Relaxed structures from a DFT study of interstitial W in GaAl7N8 (Cm)

They can include metastable forms and reference structures, such as a clean host or a free molecule. Learned potentials proposed many of the starting structures, and made any amorphous part.

A periodic cell (Al56Ga8N64W, charge -2), relaxed in r2SCAN:
129
Lattice="-10.0192 -6.2314 0.0014 10.0192 -6.2314 -0.0014 -0.0004 -6.2314 10.7936" pbc="T T T"
Al 0.011 -9.348 0.034
N 3.058 -9.346 0.002
N -6.841 -6.244 0.002
N 3.111 -6.238 0.023
Al 5.01 -6.237 0.009
Al -2.485 -10.919 0.9
N 0.64 -10.916 0.928
Al 2.546 -10.93 0.902
Al -2.566 -7.86 0.883
Al -7.492 -7.796 0.893
Al 2.453 -7.793 0.922
Al 7.517 -7.779 0.905
N 5.622 -7.742 0.937
Al -2.538 -4.653 0.862
Al 2.518 -4.674 0.943
N 5.64 -4.725 0.929
N 0.624 -1.612 0.902
N -4.442 -7.837 0.961
N -4.425 -4.655 0.953
N 0.638 -7.995 1.081
N 0.717 -4.48 1.143
W -0.766 -6.249 1.633
Al 0.029 -10.955 2.703
Al -4.98 -10.919 2.712
N -1.881 -10.933 2.698
N 3.136 -10.932 2.715
N -1.834 -7.922 2.737
Al -9.991 -7.774 2.683
N -6.894 -7.783 2.711
Al -5.007 -7.806 2.712
N 3.123 -7.803 2.727
Al 5.013 -7.789 2.706
N 8.138 -7.778 2.698
Al -4.994 -4.672 2.708
N 3.159 -4.682 2.741
Al 0.109 -8.059 2.837
N -1.835 -4.559 2.759
Al 0.092 -4.444 2.859
N -4.367 -6.24 3.547
Al -2.477 -6.237 3.542
Al -2.467 -12.475 3.598
N 0.607 -12.479 3.615
Al 2.502 -12.473 3.607
N -4.407 -9.362 3.612
Al -2.505 -9.386 3.59
Al 2.582 -9.388 3.63
Al -7.442 -9.329 3.621
N 5.604 -9.339 3.615
Al 7.51 -9.316 3.599
N 0.583 -6.248 3.573
Al 2.499 -6.24 3.582
N 5.658 -6.244 3.567
N 0.713 -9.513 3.69
N 0.709 -2.98 3.682
Ga -0.007 -15.552 5.445
N -1.892 -12.463 5.391
Al 0.022 -12.462 5.423
N 3.068 -12.465 5.411
N 3.137 -9.358 5.431
Al 5.033 -9.35 5.414
N -6.888 -9.342 5.421
Al -4.997 -9.344 5.403
N -1.953 -9.35 5.379
N 8.063 -9.335 5.402
Ga -4.995 -6.232 5.389
N -1.902 -6.231 5.373
Al -0.007 -6.232 5.375
N 3.041 -6.237 5.389
Ga 4.996 -6.238 5.389
Ga -0.004 -9.384 5.463
Al -2.49 -14.009 6.301
N 0.63 -13.998 6.322
Al 2.518 -14.024 6.327
Al -7.509 -10.9 6.305
N -4.412 -10.876 6.292
Al -2.523 -10.902 6.258
Al 2.507 -10.91 6.338
N 5.649 -10.881 6.314
Al 7.536 -10.912 6.286
N -4.37 -7.819 6.31
Al -2.482 -7.785 6.282
Al 2.508 -7.797 6.305
N 5.639 -7.82 6.31
N 0.615 -7.742 6.293
N 0.613 -4.711 6.312
N 0.621 -10.942 6.352
N -1.952 -10.87 8
N 3.18 -14.052 8.095
N -1.876 -14.013 8.075
Al 0.031 -14.036 8.092
Al -10.001 -10.904 8.107
N -6.914 -10.892 8.092
Al -5.017 -10.89 8.078
N 3.17 -10.894 8.105
Al 5.047 -10.899 8.094
N 8.134 -10.91 8.082
Al -4.968 -7.799 8.092
N -1.883 -7.767 8.076
N 3.133 -7.787 8.08
Al 5.013 -7.79 8.081
Al 0.027 -7.747 8.081
Al -0.013 -10.876 8.152
N 0.804 -12.532 8.719
N -4.462 -12.455 8.917
Al -2.556 -12.432 8.904
N 5.66 -9.341 8.945
N 0.66 -9.249 8.92
Al -2.463 -15.567 8.986
N 0.598 -15.589 9.003
Al 2.504 -15.572 9
Al -7.455 -12.463 9.008
Al 2.594 -12.482 8.983
N 5.618 -12.463 8.997
Al 7.523 -12.462 8.989
N -4.376 -9.347 8.951
Al -2.478 -9.348 8.977
Al 2.518 -9.337 8.977
N 0.653 -6.209 8.953
Ga -0.202 -11.894 10.255
N -2.425 -12.522 10.711
Al -0.028 -9.45 10.731
N -1.902 -15.621 10.779
Ga 5.005 -15.56 10.791
Al -4.835 -12.476 10.791
N 8.077 -12.464 10.783
N 3.07 -9.365 10.779
Ga 5.002 -9.378 10.782
N -1.958 -9.291 10.783
Ga 0.02 -6.261 10.79

A periodic cell (Al56Ga8N64W, charge +6), relaxed in r2SCAN:
129
Lattice="-10.0192 -6.2314 0.0014 10.0192 -6.2314 -0.0014 -0.0004 -6.2314 10.7936" pbc="T T T"
N -2.006 -6.263 0.065
Al -2.571 -10.944 0.909
N 0.583 -10.881 0.932
Al 2.461 -10.906 0.903
Al -2.38 -8.018 0.876
N 0.599 -7.867 0.938
Al 2.538 -7.842 0.922
N 5.601 -7.78 0.928
Al -7.533 -7.739 0.922
Al 7.466 -7.713 0.947
Al 2.992 -4.671 0.863
N 5.454 -4.683 0.928
W -1.667 -4.605 0.89
N 0.286 -4.615 0.895
N 0.609 -1.538 0.944
N -4.323 -7.65 0.962
N -4.47 -4.762 0.954
Al -3.582 -6.112 1.748
Al -0.024 -13.998 2.715
N -1.962 -10.896 2.685
Al -0.042 -10.904 2.7
N 3.028 -10.895 2.71
N -6.926 -7.754 2.702
Al 0.007 -7.799 2.721
N 3.099 -7.813 2.702
Al 4.987 -7.779 2.712
N 8.096 -7.811 2.699
N -1.948 -7.741 2.679
N -2.061 -4.744 2.688
N 2.925 -4.674 2.713
Al -5.025 -10.919 2.769
Al 4.846 -10.771 2.766
Al -5.097 -7.859 2.775
Al 0.66 -4.67 2.759
N -4.318 -6.209 3.463
Al -2.513 -12.457 3.617
N 0.549 -12.453 3.596
Al 2.433 -12.439 3.607
N -4.452 -9.359 3.612
Al -2.541 -9.375 3.622
N 0.565 -9.345 3.559
Al 2.451 -9.345 3.624
N 5.575 -9.32 3.616
Al 7.441 -9.28 3.649
N 0.607 -6.265 3.617
N 5.598 -6.232 3.566
N 0.644 -3.064 3.573
Al -7.484 -9.256 3.667
Al 2.539 -6.325 3.657
Al -2.379 -6.313 3.828
Ga -0.006 -15.573 5.413
Ga -5.01 -12.463 5.429
N -1.918 -12.462 5.4
Al -0.015 -12.458 5.397
N 3.062 -12.459 5.373
Ga 4.984 -12.45 5.441
N 8.067 -9.356 5.386
N -6.897 -9.335 5.417
Al -5.007 -9.347 5.438
N -1.97 -9.336 5.396
Ga -0.013 -9.345 5.406
N 3.092 -9.343 5.394
Al 4.986 -9.331 5.421
N 3.062 -6.229 5.418
N -1.847 -6.231 5.512
Al 0.057 -6.222 5.45
Al -2.501 -14.015 6.299
N 0.613 -13.98 6.304
Al 2.502 -14.016 6.304
Al -7.504 -10.891 6.313
N -4.388 -10.867 6.326
Al -2.503 -10.91 6.295
N 0.609 -10.937 6.306
Al 2.499 -10.894 6.288
N 5.632 -10.868 6.297
Al 7.519 -10.887 6.33
N -4.383 -7.804 6.304
Al -2.497 -7.802 6.342
N 0.625 -7.763 6.314
Al 2.51 -7.796 6.31
N 5.634 -7.822 6.315
N 0.629 -4.685 6.319
Al -0.002 -17.129 8.087
N -1.892 -14.012 8.11
Al 0.006 -14.037 8.063
N 3.12 -14.031 8.086
N -6.914 -10.901 8.101
Al -5.032 -10.891 8.075
N -1.886 -10.909 8.12
Al 0.011 -10.891 8.061
N 3.13 -10.894 8.081
Al 5.022 -10.9 8.08
N 8.118 -10.909 8.095
Al -5.012 -7.791 8.086
N -1.894 -7.788 8.112
Al -0.001 -7.766 8.065
N 3.118 -7.774 8.093
Al 5 -7.782 8.062
Al -2.486 -15.594 8.948
Al -2.555 -12.465 8.904
N 0.647 -12.453 8.905
Al 2.565 -12.463 8.926
Al -2.527 -9.336 8.899
N 0.632 -9.335 8.938
Al 2.535 -9.333 8.93
N 5.638 -9.324 8.949
N 0.593 -15.569 8.987
Al 2.498 -15.581 8.978
Al -7.549 -12.455 8.956
N -4.422 -12.455 8.966
N 5.595 -12.461 8.978
Al 7.5 -12.458 8.974
N -4.387 -9.353 8.966
N 0.588 -6.228 8.955
Al -5.162 -12.419 10.641
N -1.899 -15.685 10.749
Ga -4.991 -15.512 10.737
Ga 0.301 -12.599 10.7
Al 5.021 -12.52 10.745
N -1.873 -9.244 10.749
Al 0.216 -9.172 10.681
Ga -0.043 -18.657 10.777
Al 0.021 -15.644 10.759
N 3.057 -15.602 10.79
N -6.98 -12.457 10.778
N 3.068 -12.498 10.772
N 8.011 -12.462 10.79
Ga -5.019 -9.36 10.781
N 3.04 -9.295 10.781

A periodic cell (Al56Ga8N64W, charge -1, atomic moments summing to 0.6 μB), relaxed in r2SCAN:
129
Lattice="-10.0192 -6.2314 0.0014 10.0192 -6.2314 -0.0014 -0.0004 -6.2314 10.7936" pbc="T T T"
Al 0.005 -9.348 0.035
N 3.054 -9.341 0.001
Ga 4.995 -9.325 0
Ga -10.004 -6.24 0.001
N -6.844 -6.234 0.007
Al -4.847 -6.237 0.006
N 3.098 -6.232 0.019
Al 5.009 -6.235 0.012
Al -2.493 -10.918 0.907
N 0.638 -10.905 0.929
Al 2.544 -10.922 0.906
Al -2.578 -7.86 0.874
Al -7.478 -7.78 0.902
Al 2.464 -7.794 0.927
Al 7.519 -7.782 0.908
N 5.626 -7.743 0.935
Al 2.527 -4.663 0.941
N 5.631 -4.722 0.933
Al -2.562 -4.638 0.87
N 0.634 -1.58 0.918
N -4.449 -7.831 0.967
N -4.438 -4.644 0.961
N 0.644 -7.992 1.077
N 0.703 -4.47 1.093
W -0.766 -6.246 1.616
Al 0.028 -13.991 2.696
Al -4.984 -10.914 2.717
N -1.881 -10.922 2.703
Al 0.028 -10.946 2.704
N 3.131 -10.923 2.717
Al 5.017 -10.896 2.715
N -1.845 -7.887 2.74
N -6.894 -7.777 2.717
Al -5.009 -7.801 2.72
N 3.126 -7.795 2.727
Al 5.018 -7.785 2.709
N 8.139 -7.778 2.702
N 3.146 -4.674 2.738
Al 0.11 -8.046 2.832
N -1.848 -4.578 2.754
Al 0.091 -4.443 2.843
Al -2.469 -12.468 3.604
N 0.609 -12.469 3.616
Al 2.504 -12.465 3.608
N -4.407 -9.358 3.618
Al -2.506 -9.377 3.599
Al 2.582 -9.379 3.629
Al -7.44 -9.322 3.627
N 5.607 -9.335 3.618
Al 7.51 -9.317 3.603
N -4.373 -6.234 3.554
Al -2.492 -6.231 3.578
N 0.578 -6.24 3.566
Al 2.503 -6.236 3.586
N 5.655 -6.237 3.572
N 0.709 -9.498 3.683
N 0.706 -2.982 3.672
Ga -0.003 -15.552 5.444
N -1.889 -12.461 5.402
Al 0.024 -12.46 5.412
N 3.07 -12.461 5.411
N -1.952 -9.351 5.395
N -6.885 -9.343 5.424
Al -4.991 -9.345 5.411
N 3.139 -9.348 5.428
Al 5.035 -9.344 5.415
N 8.067 -9.334 5.404
Ga -4.995 -6.229 5.398
N -1.899 -6.229 5.388
Al -0.005 -6.229 5.385
N 3.042 -6.231 5.394
Ga 5 -6.233 5.397
Ga -0.004 -9.37 5.45
Al -2.494 -14.009 6.306
N 0.635 -13.99 6.322
Al 2.525 -14.023 6.321
Al -7.509 -10.897 6.309
N -4.401 -10.874 6.311
Al -2.513 -10.906 6.284
N 0.633 -10.934 6.327
Al 2.522 -10.9 6.324
N 5.649 -10.875 6.318
Al 7.536 -10.907 6.296
N -4.372 -7.817 6.317
Al -2.484 -7.783 6.295
Al 2.509 -7.793 6.307
N 5.635 -7.816 6.319
N 0.615 -7.745 6.309
N 0.613 -4.707 6.317
N -1.916 -10.893 8.049
N -1.878 -14.011 8.086
Al 0.022 -14.039 8.08
N 3.168 -14.044 8.097
Al -10.001 -10.905 8.111
N -6.92 -10.889 8.097
Al -5.026 -10.89 8.087
Al -0.001 -10.873 8.084
N 3.165 -10.887 8.101
Al 5.047 -10.894 8.096
N 8.134 -10.911 8.09
Al -4.971 -7.799 8.097
N -1.884 -7.774 8.088
Al 0.022 -7.761 8.097
N 3.111 -7.793 8.091
Al 4.997 -7.794 8.087
N 0.79 -12.489 8.703
N -4.477 -12.457 8.923
Al -2.581 -12.451 8.921
Al -2.469 -15.572 8.991
N 0.595 -15.577 9.005
Al 2.5 -15.57 9.002
Al -7.459 -12.46 9.014
Al 2.613 -12.47 8.974
N 5.609 -12.462 9
Al 7.517 -12.461 8.994
N -4.373 -9.349 8.958
Al -2.478 -9.346 8.987
N 0.625 -9.302 8.964
Al 2.511 -9.343 8.988
N 5.655 -9.339 8.952
N 0.65 -6.219 8.96
Ga -0.075 -12.035 10.289
N -2.454 -12.498 10.727
N -1.907 -15.618 10.784
N 8.074 -12.465 10.788
Al -0.007 -9.365 10.786
N 3.065 -9.354 10.785
Ga 4.999 -9.374 10.786
N -1.924 -9.308 10.787

A periodic cell (Al56Ga8N64W, charge +1, atomic moments summing to 0.9 μB), relaxed in r2SCAN:
129
Lattice="-10.0192 -6.2314 0.0014 10.0192 -6.2314 -0.0014 -0.0004 -6.2314 10.7936" pbc="T T T"
Ga -0.001 -12.463 0.005
N -1.906 -9.378 0
Al -0.002 -9.384 0.016
N 3.051 -9.355 0
N -6.89 -6.232 0.008
Al -4.959 -6.231 0.007
N 3.046 -6.231 0.01
Al 5.006 -6.231 0.006
N 8.06 -6.232 0.002
N -1.906 -3.085 0
Al -0.002 -3.079 0.015
N 3.05 -3.109 0
Al -2.51 -10.918 0.915
N 0.626 -10.894 0.94
Al 2.528 -10.924 0.916
Al -2.596 -7.86 0.853
Al -7.492 -7.771 0.917
N -4.451 -7.796 0.945
Al 2.542 -7.831 0.945
Al 7.509 -7.777 0.914
N 5.607 -7.747 0.933
N -4.451 -4.665 0.945
N 5.606 -4.715 0.933
Al -2.596 -4.602 0.852
Al 2.541 -4.632 0.945
N 0.625 -1.57 0.939
N 0.661 -7.94 1.009
N 0.66 -4.523 1.009
W -0.799 -6.236 1.643
Al 0.014 -13.979 2.712
Al -4.995 -10.908 2.723
N -1.89 -10.91 2.709
Al 0.014 -10.948 2.713
N 3.126 -10.923 2.715
Al 5.009 -10.901 2.715
N -6.894 -7.772 2.717
Al -5.011 -7.793 2.717
N -1.874 -7.835 2.723
N 3.119 -7.798 2.737
Al 5.025 -7.788 2.721
N 8.129 -7.786 2.707
N 3.118 -4.666 2.736
N -1.874 -4.628 2.722
Al 0.138 -8.011 2.836
Al 0.139 -4.451 2.837
Al -2.481 -12.464 3.616
N 0.605 -12.464 3.622
Al 2.503 -12.463 3.612
Al -2.514 -9.37 3.607
Al 2.583 -9.389 3.638
Al -7.436 -9.307 3.64
N -4.411 -9.349 3.616
N 5.609 -9.346 3.615
Al 7.506 -9.326 3.605
N -4.382 -6.231 3.564
N 0.576 -6.231 3.571
Al 2.518 -6.231 3.606
N 5.641 -6.232 3.578
N 0.698 -9.479 3.663
Al -2.524 -6.231 3.663
N 0.698 -2.983 3.664
Ga -5.012 -12.463 5.415
N -1.888 -12.464 5.413
Al 0.02 -12.463 5.413
N 3.066 -12.463 5.413
Ga 5.014 -12.463 5.408
N -1.949 -9.353 5.404
N -6.88 -9.347 5.428
Al -4.982 -9.348 5.421
N 3.139 -9.348 5.426
Al 5.037 -9.347 5.419
N 8.07 -9.343 5.403
N -1.889 -6.231 5.418
Al 0.005 -6.231 5.414
N 3.045 -6.232 5.405
Ga -0.003 -15.554 5.453
Ga -0.002 -9.372 5.452
Al -2.499 -14.012 6.314
N 0.638 -13.985 6.332
Al 2.529 -14.028 6.314
Al -7.504 -10.898 6.317
N -4.388 -10.875 6.333
Al -2.499 -10.915 6.314
N 0.638 -10.942 6.331
Al 2.528 -10.898 6.313
N 5.648 -10.879 6.32
Al 7.532 -10.904 6.313
N -4.371 -7.815 6.321
Al -2.487 -7.79 6.314
N 0.618 -7.759 6.324
Al 2.516 -7.796 6.316
N 5.632 -7.82 6.331
N 0.618 -4.704 6.325
N -1.881 -14.014 8.103
Al 0.006 -14.045 8.072
N 3.162 -14.047 8.094
Al -10.008 -10.913 8.113
N -6.915 -10.898 8.106
Al -5.019 -10.902 8.104
N -1.881 -10.913 8.103
Al 0.007 -10.881 8.072
N 3.161 -10.879 8.094
Al 5.049 -10.888 8.094
N 8.13 -10.914 8.101
Al -4.97 -7.806 8.095
N -1.889 -7.781 8.102
Al 0.011 -7.782 8.111
N 3.104 -7.797 8.105
Al 5.001 -7.793 8.102
N 0.757 -12.463 8.766
Al 2.65 -12.462 8.924
Al -2.477 -15.581 8.993
N 0.597 -15.573 9.006
Al 2.504 -15.579 8.996
Al -7.482 -12.463 9.01
N -4.45 -12.463 8.971
Al -2.552 -12.463 8.976
N 5.59 -12.463 8.999
Al 7.507 -12.463 8.998
N -4.369 -9.352 8.962
N 0.596 -9.353 9.006
Al -2.477 -9.345 8.992
Al 2.504 -9.347 8.996
N 5.65 -9.342 8.961
N 0.634 -6.232 8.968
Ga 0.426 -12.461 10.53
Ga 4.99 -15.563 10.784
N -2.263 -12.462 10.779
Ga 4.989 -9.362 10.784

A periodic cell (Al56Ga8N64W, charge +3, atomic moments summing to 2.6 μB), relaxed in r2SCAN:
129
Lattice="-10.0192 -6.2314 0.0014 10.0192 -6.2314 -0.0014 -0.0004 -6.2314 10.7936" pbc="T T T"
N -1.943 -9.359 0.006
N 8.023 -6.221 -0.002
N -2.062 -3.15 0.062
Al -2.71 -4.774 0.847
Al -2.554 -10.894 0.91
N 0.587 -10.886 0.932
Al 2.489 -10.896 0.908
N -4.451 -7.761 0.918
Al -2.531 -7.81 0.905
N 0.586 -7.818 0.927
Al 2.48 -7.812 0.9
N 5.559 -7.754 0.929
Al 7.397 -7.74 0.851
N -4.536 -4.73 0.908
N 0.706 -4.669 0.911
Al 2.661 -4.748 0.858
N 5.514 -4.701 0.929
Al -7.447 -7.702 0.961
N 0.625 -1.601 0.979
W -0.787 -3.268 1.718
N -2.065 -4.636 2.647
N -1.935 -10.912 2.697
N 3.098 -10.897 2.699
Al 4.987 -10.908 2.71
Al -0.027 -10.849 2.704
Al -4.986 -7.766 2.719
N -1.925 -7.79 2.698
Al -0.024 -7.802 2.702
N 3.111 -7.83 2.685
Al 4.983 -7.807 2.7
N 8.161 -7.833 2.68
N -6.898 -7.741 2.728
N 2.948 -4.701 2.74
Al 4.986 -4.686 2.732
Al 0.141 -13.806 2.828
Al 0.86 -4.796 2.796
N 0.653 -3.07 3.527
Al -2.51 -12.458 3.606
Al 2.541 -12.398 3.638
N -4.465 -9.356 3.6
Al 2.498 -9.365 3.606
Al -2.534 -9.347 3.604
N 0.606 -9.332 3.564
N 5.546 -9.338 3.614
N -4.387 -6.221 3.57
Al -2.488 -6.219 3.593
N 5.606 -6.246 3.556
N 0.638 -12.332 3.673
Al 7.391 -9.368 3.68
Al -7.413 -9.252 3.662
Al 2.592 -6.392 3.695
N 0.685 -6.338 3.664
Ga -4.978 -12.468 5.433
N -1.909 -12.468 5.391
N 3.067 -12.468 5.413
Al -0.007 -12.434 5.447
N 8.067 -9.353 5.399
Ga 9.999 -9.354 5.419
N -6.905 -9.343 5.427
Al -4.992 -9.345 5.429
N -1.964 -9.349 5.393
Ga -0.008 -9.34 5.403
N 3.086 -9.347 5.407
Al 4.985 -9.35 5.42
Ga -5 -6.236 5.412
N -1.896 -6.231 5.388
Al -0.004 -6.241 5.42
N 3.098 -6.237 5.441
Al -2.496 -14.021 6.31
N 0.608 -13.988 6.312
Al 2.506 -14.017 6.322
Al -7.504 -10.904 6.321
N -4.387 -10.872 6.331
Al -2.499 -10.901 6.314
N 0.614 -10.926 6.332
Al 2.503 -10.913 6.296
N 5.634 -10.871 6.31
Al 7.518 -10.92 6.303
N -4.387 -7.82 6.328
Al -2.498 -7.79 6.307
N 0.615 -7.752 6.324
Al 2.501 -7.791 6.309
N 5.642 -7.835 6.315
N 0.62 -4.706 6.311
Al -4.982 -14.004 8.081
N -1.909 -14.023 8.098
Al -0.011 -14.026 8.1
N 3.104 -14.037 8.101
N -6.917 -10.899 8.106
Al -5.016 -10.899 8.104
N -1.891 -10.908 8.111
Al -0.003 -10.913 8.091
N 3.148 -10.943 8.073
Al 5.039 -10.932 8.078
N 8.111 -10.914 8.094
Al 10.011 -10.907 8.096
Al -5.013 -7.803 8.097
N -1.893 -7.802 8.111
Al -0.007 -7.782 8.081
N 3.149 -7.758 8.074
Al 2.613 -9.348 8.817
N 0.7 -9.344 8.864
Al -2.5 -15.586 8.989
N 0.569 -15.582 8.996
Al 2.473 -15.584 8.988
Al -7.516 -12.455 8.98
N -4.423 -12.459 8.994
Al -2.525 -12.468 8.974
N 0.616 -12.461 8.963
Al 2.512 -12.484 8.97
N 5.607 -12.476 8.991
Al 7.503 -12.471 8.971
Al -2.492 -9.357 9.008
N 5.6 -9.353 8.952
N -4.391 -9.349 8.964
N 0.608 -6.242 8.966
Al 0.85 -9.332 10.636
Al -0.023 -15.587 10.792
N 3.013 -15.582 10.785
Ga 4.956 -15.58 10.772
N -6.955 -12.455 10.784
Al -5.064 -12.475 10.763
N -1.99 -12.486 10.784
Ga -0.049 -12.494 10.774
N 3.107 -12.506 10.768
Al 4.997 -12.485 10.763
Ga 9.972 -12.448 10.779
N 2.891 -9.327 10.758
Ga 5.002 -9.331 10.768

A periodic cell (Al56Ga8N64W, charge +5, atomic moments summing to 0.9 μB), relaxed in r2SCAN:
129
Lattice="-10.0192 -6.2314 0.0014 10.0192 -6.2314 -0.0014 -0.0004 -6.2314 10.7936" pbc="T T T"
Al -5.027 -6.27 0.004
Ga -9.933 -6.228 0.004
N -6.944 -6.217 0.001
N 7.779 -6.21 0.008
N -1.914 -3.15 0.004
W 5.562 -6.065 0.082
Ga -4.827 -3.362 0.095
N 0.586 -10.85 0.915
Al 2.5 -10.913 0.923
Al -7.534 -7.784 0.929
Al -2.507 -7.77 0.919
N 0.604 -7.813 0.933
N 5.621 -7.841 0.917
N -4.399 -7.75 0.932
Al -2.434 -4.727 0.946
N 0.656 -4.665 0.915
Al 2.534 -4.661 0.926
N 0.562 -1.588 0.923
Al -2.32 -10.784 0.98
Al 7.616 -7.871 0.959
N -4.338 -4.831 1
N 5.66 -4.51 1.038
Al 2.423 -7.787 1.065
Al 0.01 -14.022 2.737
N -1.866 -10.896 2.74
Al 0.033 -10.897 2.746
N 3.111 -10.895 2.691
N -6.91 -7.784 2.702
Al -5.009 -7.784 2.713
N -1.904 -7.792 2.701
Al -0.019 -7.786 2.731
N 3.127 -7.784 2.743
N 8.124 -7.792 2.721
N -1.866 -4.669 2.714
Al 0.028 -4.676 2.716
N 3.125 -4.686 2.701
Al -5.031 -10.884 2.84
Al 5.01 -10.929 2.755
Al 4.999 -7.803 2.785
Al -2.467 -12.462 3.626
N 0.602 -12.463 3.61
Al 2.498 -12.466 3.602
Al 2.519 -9.353 3.631
N 5.616 -9.358 3.598
Al 7.526 -9.36 3.613
Al -7.502 -9.335 3.607
N -4.404 -9.335 3.606
Al -2.502 -9.332 3.614
N 0.64 -9.335 3.563
N -4.372 -6.238 3.559
Al -2.474 -6.227 3.601
N 0.606 -6.234 3.597
Al 2.489 -6.226 3.625
N 5.651 -6.233 3.556
N 0.636 -3.115 3.566
Ga -0.002 -15.573 5.4
Ga -5.011 -12.465 5.423
N -1.899 -12.462 5.414
Al 0.005 -12.46 5.411
N 3.066 -12.461 5.413
Ga 5.01 -12.431 5.355
Al -4.999 -9.361 5.371
N -1.934 -9.362 5.392
Ga 0.009 -9.35 5.396
N -6.899 -9.342 5.416
N 3.117 -9.344 5.406
Al 5.018 -9.338 5.402
N 8.07 -9.334 5.402
N -1.881 -6.215 5.393
Al 0.017 -6.224 5.393
N 3.064 -6.232 5.399
N -4.327 -7.816 6.18
Al -2.433 -7.786 6.235
Al -2.506 -14.011 6.303
N 0.636 -13.986 6.343
Al 2.503 -14.021 6.269
Al -7.521 -10.914 6.277
N -4.398 -10.854 6.335
Al -2.5 -10.907 6.301
N 0.612 -10.936 6.329
Al 2.492 -10.884 6.278
N 5.632 -10.874 6.309
Al 7.524 -10.897 6.275
N 0.611 -7.753 6.319
Al 2.504 -7.791 6.299
N 5.622 -7.819 6.324
N 0.616 -4.699 6.32
Al -4.839 -7.814 7.857
Al 4.98 -10.839 8.035
Al -5.017 -14.005 8.086
N -1.918 -14.005 8.1
Al -0.04 -14.005 8.084
N -6.927 -10.934 8.083
Al -5.034 -10.921 8.087
N -1.935 -10.899 8.107
Al -0.037 -10.891 8.083
N 3.11 -10.866 8.079
N 8.1 -10.892 8.086
N -1.922 -7.803 8.077
Al 0.001 -7.806 8.077
N 3.102 -7.792 8.1
Al -0.032 -4.676 8.064
N 3.186 -14.025 8.185
Al 2.362 -15.708 8.897
N 5.594 -12.508 8.922
Al 7.599 -12.461 8.894
Al 2.425 -12.339 8.907
Al -2.492 -15.557 8.982
N 0.544 -15.578 8.983
Al -7.522 -12.488 8.983
Al -2.527 -12.46 8.993
N 0.601 -12.454 8.955
N -4.436 -12.445 9.011
Al -2.467 -9.351 8.993
N 5.629 -9.355 8.962
N -4.465 -9.262 9.009
N 0.573 -9.349 8.993
Al 2.468 -9.323 8.976
N 0.564 -6.23 8.961
Al 3.954 -14.086 9.88
N 3.108 -15.501 10.744
Ga -5.066 -15.441 10.742
N 3.275 -12.56 10.739
N -1.896 -15.54 10.782
Al -0.01 -15.544 10.784
N -1.946 -12.475 10.784
Ga -0.019 -12.461 10.792
Al 0.018 -9.375 10.787
N 3.038 -9.352 10.787
